Relaxed structures from a DFT study of Ti substituting for Si at the asymmetric 82° grain boundary (-1 3 -2)/(-1 0 1) in C54 TiSi2

They can include metastable forms and reference structures, such as a clean host or a free molecule. Learned potentials proposed many of the starting structures, and made any amorphous part.

A form of the boundary (Si104Ti76), relaxed in r2SCAN:
180
Lattice="8.2465 0 -0.0015 0.0123 9.7648 -0.0047 1.7711 1.7025 32.3207" pbc="T T T"
Si 3.479 8.801 0.443
Si 2.74 6.39 0.527
Si 5.537 6.377 0.474
Ti 8.262 6.372 0.499
Si 0.678 8.829 0.51
Ti 6.198 8.831 0.523
Si 0.701 2.118 1.594
Si 3.44 2.096 1.585
Ti 6.185 2.108 1.555
Si 1.399 4.513 1.583
Ti 4.125 4.559 1.562
Si 6.859 4.584 1.62
Si 4.781 0.231 2.523
Si 1.439 7.528 2.512
Ti 2.081 0.201 2.557
Si 7.638 0.279 2.558
Ti 4.172 7.54 2.56
Si 6.897 7.614 2.642
Si 4.978 3.366 3.537
Si 7.606 3.221 3.586
Si 2.79 5.705 3.653
Ti 8.302 5.734 3.655
Ti 2.07 3.263 3.78
Si 5.604 5.827 3.823
Ti 6.149 1.253 4.524
Si 3.005 8.575 4.621
Ti 8.351 8.742 4.562
Si 5.719 8.499 4.905
Si 2.323 0.956 4.989
Ti 8.318 1.832 5.604
Si 4.21 2.444 5.592
Si 1.543 6.767 5.552
Ti 6.195 4.309 5.717
Si 3.202 4.602 5.834
Si 0.552 4.458 5.907
Ti 4.222 6.83 6.058
Ti 7.467 6.85 6.475
Ti 1.504 9.038 6.775
Ti 2.096 2.589 6.903
Si 7.035 9.481 6.853
Si 6.188 2.123 6.983
Ti 4.297 9.983 6.997
Ti 1.895 5.681 7.921
Si 5.784 5.691 7.933
Ti 4.379 3.705 8.022
Si 8.518 1.276 8.185
Ti 7.77 3.769 8.274
Si 3.416 7.704 8.356
Ti 5.841 8.055 8.903
Si 7.913 6.24 8.987
Si 3.602 1.619 9.078
Si 2.204 9.585 9.12
Ti 8.215 8.767 9.202
Ti 6.127 1.32 9.334
Si 2.013 3.387 9.253
Si 3.366 5.244 10.014
Ti 5.922 5.146 10.505
Ti 2.007 7.397 10.722
Ti 0.875 1.57 10.84
Ti 4.054 9.617 10.84
Si 7.004 2.995 10.946
Ti 0.835 4.758 10.896
Si 7.578 7.125 11.107
Si 4.732 7.23 11.15
Si 6.691 9.444 11.062
Ti 3.91 2.933 11.188
Ti 3.464 5.576 12.666
Si 3.168 1.096 12.895
Ti 6.077 1.358 12.907
Si 2.158 3.384 12.92
Si 5.473 3.899 12.919
Si 0.845 6.287 12.982
Si 2.694 8.366 12.982
Ti 8.126 8.708 13.04
Ti 6.322 6.305 13.13
Si 5.313 8.655 13.107
Ti 7.984 3.829 13.155
Si 8.755 1.354 13.323
Ti 3.925 2.656 14.921
Si 4.688 5.121 15.039
Si 6.71 2.631 15.1
Ti 1.914 5.034 15.095
Si 1.26 7.498 15.082
Ti 1.992 9.937 15.075
Si 4.73 9.991 15.112
Si 1.192 2.627 15.223
Si 7.374 5.116 15.219
Ti 4.016 7.551 15.154
Si 6.79 7.583 15.224
Si 7.378 9.984 15.156
Si 3.234 3.869 17.098
Si 2.65 6.335 17.103
Si 8.832 8.825 17.099
Si 2.646 1.467 17.166
Si 5.294 1.461 17.21
Ti 8.032 1.515 17.247
Ti 6.009 3.9 17.168
Si 8.764 3.954 17.239
Ti 8.11 6.418 17.227
Si 3.315 8.821 17.221
Si 5.336 6.331 17.283
Ti 6.099 8.796 17.401
Si 1.269 10.097 18.999
Si 4.711 2.796 19.215
Ti 3.702 5.147 19.191
Ti 2.04 7.623 19.167
Ti 1.898 2.743 19.282
Si 7.33 3.086 19.34
Si 9.179 5.164 19.339
Si 4.551 7.552 19.403
Si 7.866 8.068 19.402
Ti 3.947 10.094 19.415
Si 6.856 10.356 19.427
Ti 6.561 5.875 19.656
Ti 6.114 8.519 21.134
Si 5.292 4.222 21.172
Si 2.446 4.326 21.214
Si 3.333 2.008 21.26
Ti 9.189 6.693 21.426
Si 3.02 8.456 21.376
Ti 5.97 1.835 21.482
Ti 9.149 9.882 21.481
Ti 8.017 4.055 21.6
Ti 4.102 6.306 21.817
Si 6.658 6.208 22.308
Ti 3.897 10.131 22.988
Ti 1.809 2.685 23.12
Si 8.011 8.064 23.068
Si 7.82 1.866 23.202
Si 6.422 9.833 23.244
Si 2.111 5.212 23.335
Ti 4.183 3.397 23.419
Si 6.608 3.747 23.965
Ti 2.255 7.683 24.048
Si 1.506 10.176 24.137
Ti 5.645 7.747 24.3
Si 4.241 5.761 24.389
Ti 8.129 5.77 24.401
Ti 5.727 1.469 25.325
Si 3.836 9.328 25.339
Ti 7.928 8.863 25.419
Si 2.989 1.971 25.469
Ti 8.52 2.414 25.547
Ti 2.557 4.601 25.847
Ti 5.802 4.622 26.263
Si 9.472 6.993 26.415
Si 6.822 6.85 26.488
Ti 3.829 7.143 26.605
Si 5.814 9.008 26.73
Ti 1.706 9.62 26.717
Si 8.481 4.685 26.77
Si 7.701 10.496 27.333
Si 4.305 2.953 27.416
Si 7.019 2.877 27.701
Ti 1.673 2.71 27.76
Ti 3.876 10.199 27.798
Si 4.42 5.625 28.499
Ti 7.954 8.189 28.541
Ti 1.722 5.718 28.667
Si 7.235 5.747 28.669
Si 2.419 8.231 28.736
Si 5.047 8.086 28.785
Si 3.127 3.838 29.68
Ti 5.852 3.912 29.761
Si 8.585 3.923 29.81
Si 2.386 11.173 29.764
Si 5.243 11.221 29.798
Ti 7.944 11.251 29.765
Si 3.165 6.868 30.701
Si 8.625 6.939 30.739
Si 9.323 9.334 30.728
Si 6.585 9.355 30.737
Ti 5.899 6.892 30.759
Ti 3.84 9.344 30.767
Ti 3.826 2.621 31.799
Si 9.346 2.622 31.812
Ti 1.762 5.08 31.823
Si 4.487 5.075 31.848
Si 7.284 5.062 31.795
Si 6.545 2.65 31.878
